Relaxed structures: R-3m CuGaO2(01-12) on P-4m2 AlInAs2(001) [zincblende (100)]

2 cells of CuGaO2(01-12) on 2 of AlInAs2(001), with [01-1-1] along [110]; the film is strained by −1.1% and −2.0% in the plane and +1.8% along its normal. The learned potential PET-MAD placed the film on the substrate, for up to three pairs of terminations. DFT then relaxed up to 6 Å on each side of the interface, with the rest of the substrate held and the rest of the film rigid, and the same atoms of each slab alone.

The interface (8 Al, 16 As, 18 Cu, 18 Ga, 8 In and 36 O atoms), relaxed in r2SCAN+rVV10:
104
Lattice="4.1398 4.1398 0 -4.1398 4.1398 0 0 0 57.6" pbc="T T F"
In -0.003 0.006 6.683
As 0 2.473 6.883
As 0.002 5.818 6.883
Al -2.069 6.206 8.31
Al 2.068 6.207 8.312
As -2.086 4.137 9.685
As 2.087 4.136 9.684
In 0 0 11.282
In 0 4.14 11.282
As 0 2.07 12.883
As 0 6.21 12.883
Al -2.07 2.07 14.231
Al 2.07 2.07 14.231
As -2.07 4.14 15.579
As 2.07 4.14 15.579
In 0 0 17.18
In 0 4.14 17.18
As 0 2.07 18.781
As 0 6.21 18.781
Al -2.07 2.07 20.129
Al 2.07 2.07 20.129
As -2.07 4.14 21.477
As 2.07 4.14 21.477
In 0 0 23.078
In 0 4.14 23.078
As 0.027 2.097 24.665
As -0.007 6.186 24.676
Al 2.092 6.186 25.996
Al 2.073 2.101 26.066
As -2.45 4.093 27.44
As 2.509 4.186 27.433
In 0.041 4.214 27.789
O 1.632 2.031 29.866
O -0.335 4.102 29.956
Ga -2.243 4.351 30.311
Cu 2.866 3.272 30.429
Ga -0.077 2.294 30.553
Cu 0.874 5.322 30.6
O 0.003 0.358 30.948
O -2.001 2.458 30.92
O -1.896 4.665 32.319
O 0.194 2.597 32.424
Ga 0.387 0.7 32.899
Ga -1.689 2.819 32.904
Cu 1.433 3.836 32.95
Cu -0.661 5.901 32.879
O 2.66 5.079 33.47
O 0.581 7.121 33.468
O 0.758 1.091 34.834
O -1.318 3.172 34.836
Ga -1.115 1.295 35.394
Cu 1.99 2.33 35.394
Ga -3.185 3.365 35.394
Cu -0.08 4.4 35.394
O 3.222 3.557 35.952
O 1.152 5.627 35.952
O -0.787 1.632 37.337
O -2.857 3.701 37.337
Cu 0.447 2.858 37.895
Ga 3.552 3.892 37.895
Cu -1.623 4.928 37.895
Ga 1.482 5.962 37.895
O 1.679 4.084 38.453
O -0.391 6.154 38.453
O 3.88 4.229 39.838
O 1.81 6.299 39.838
Cu 0.974 1.315 40.396
Cu -1.096 3.385 40.396
Ga 2.01 4.419 40.396
Ga -0.06 6.489 40.396
O 2.207 2.542 40.954
O 0.137 4.612 40.954
O 2.338 4.756 42.339
O 0.268 6.826 42.339
Cu -0.568 1.842 42.897
Ga 2.537 2.877 42.897
Cu -2.638 3.912 42.897
Ga 0.467 4.947 42.897
O 0.664 3.069 43.455
O -1.406 5.139 43.455
O 2.865 3.213 44.84
O 0.795 5.283 44.84
Cu -0.041 0.299 45.398
Cu -2.111 2.369 45.398
Ga 0.994 3.404 45.397
Ga -1.076 5.474 45.397
O 1.191 1.526 45.956
O -0.879 3.596 45.956
O 1.361 3.767 47.318
O -0.709 5.837 47.318
Cu 2.599 5.001 47.843
Cu 0.529 7.071 47.843
Ga 1.578 1.915 47.902
Ga -0.492 3.985 47.902
O -0.309 2.097 48.39
O -2.379 4.167 48.39
O 1.89 2.225 49.88
O -0.18 4.295 49.88
Ga -0.088 2.317 50.308
Cu 3.161 3.494 50.327
Ga -2.158 4.387 50.308
Cu 1.091 5.564 50.327
O 0.25 0.586 50.95
O -1.82 2.655 50.95

The strained slab of R-3m CuGaO2(01-12) alone (18 Cu, 18 Ga and 36 O atoms), relaxed in r2SCAN+rVV10:
72
Lattice="4.1398 4.1398 0 -4.1398 4.1398 0 0 0 34.56" pbc="T T F"
O 1.708 2.047 6.736
O -0.362 4.117 6.736
Ga -0.028 2.381 7.368
Cu 2.935 3.274 7.352
Ga -2.098 4.451 7.368
Cu 0.865 5.344 7.352
O 0.064 0.403 7.792
O -2.006 2.473 7.792
O 0.197 2.606 9.279
O -1.873 4.676 9.279
Ga 0.38 0.72 9.776
Ga -1.689 2.789 9.776
Cu 1.429 3.838 9.835
Cu -0.641 5.907 9.835
O 2.665 5.074 10.352
O 0.595 7.144 10.352
O 0.765 1.105 11.715
O -1.304 3.175 11.715
Ga -1.102 1.306 12.279
Cu 2.002 2.342 12.279
Ga -3.172 3.376 12.279
Cu -0.068 4.412 12.279
O 3.235 3.569 12.837
O 1.165 5.638 12.837
O -0.774 1.643 14.222
O -2.844 3.713 14.222
Cu 0.46 2.869 14.78
Ga 3.565 3.904 14.78
Cu -1.61 4.939 14.78
Ga 1.495 5.973 14.78
O 1.692 4.096 15.338
O -0.378 6.166 15.338
O 3.893 4.24 16.723
O 1.823 6.31 16.723
Cu 0.987 1.326 17.281
Cu -1.083 3.396 17.281
Ga 2.022 4.431 17.281
Ga -0.048 6.501 17.281
O 2.219 2.553 17.839
O 0.149 4.623 17.839
O 2.35 4.767 19.224
O 0.28 6.837 19.224
Cu -0.556 1.853 19.782
Ga 2.549 2.888 19.782
Cu -2.626 3.923 19.782
Ga 0.479 4.958 19.782
O 0.676 3.08 20.34
O -1.393 5.15 20.34
O 2.877 3.225 21.725
O 0.807 5.295 21.725
Cu -0.029 0.311 22.283
Cu -2.099 2.381 22.283
Ga 1.007 3.415 22.283
Ga -1.063 5.485 22.283
O 1.204 1.538 22.841
O -0.866 3.607 22.841
O 1.373 3.779 24.203
O -0.697 5.849 24.203
Cu 2.611 5.012 24.729
Cu 0.541 7.082 24.729
Ga 1.59 1.926 24.787
Ga -0.48 3.996 24.787
O -0.296 2.109 25.275
O -2.366 4.179 25.275
O 1.902 2.236 26.766
O -0.168 4.306 26.766
Ga -0.075 2.329 27.193
Cu 3.174 3.506 27.212
Ga -2.145 4.399 27.193
Cu 1.104 5.575 27.212
O 0.262 0.597 27.835
O -1.808 2.667 27.835
